Relaxed crystal structures

KTaCl6 (C2/c), relaxed in r2SCAN+rVV10:
{"group": "C2/c", "cell": {"a": 11.735, "b": 6.111, "c": 11.823, "beta": 101.77}, "sites": [["K", "4e", 0, 0.09, 0.25], ["Ta", "4c", 0.25, 0.25, 0], ["Cl", "8f", 0.0767, 0.4033, 0.8933], ["Cl", "8f", 0.1453, 0.0649, 0.5319], ["Cl", "8f", 0.2132, 0.4077, 0.1709]]}

KNbCl6 (C2/c), relaxed in r2SCAN+rVV10:
{"group": "C2/c", "cell": {"a": 11.72, "b": 6.1, "c": 11.819, "beta": 101.78}, "sites": [["K", "4e", 0, 0.0901, 0.25], ["Nb", "4c", 0.25, 0.25, 0], ["Cl", "8f", 0.0759, 0.4049, 0.8934], ["Cl", "8f", 0.1447, 0.0662, 0.5319], ["Cl", "8f", 0.2135, 0.4081, 0.1717]]}
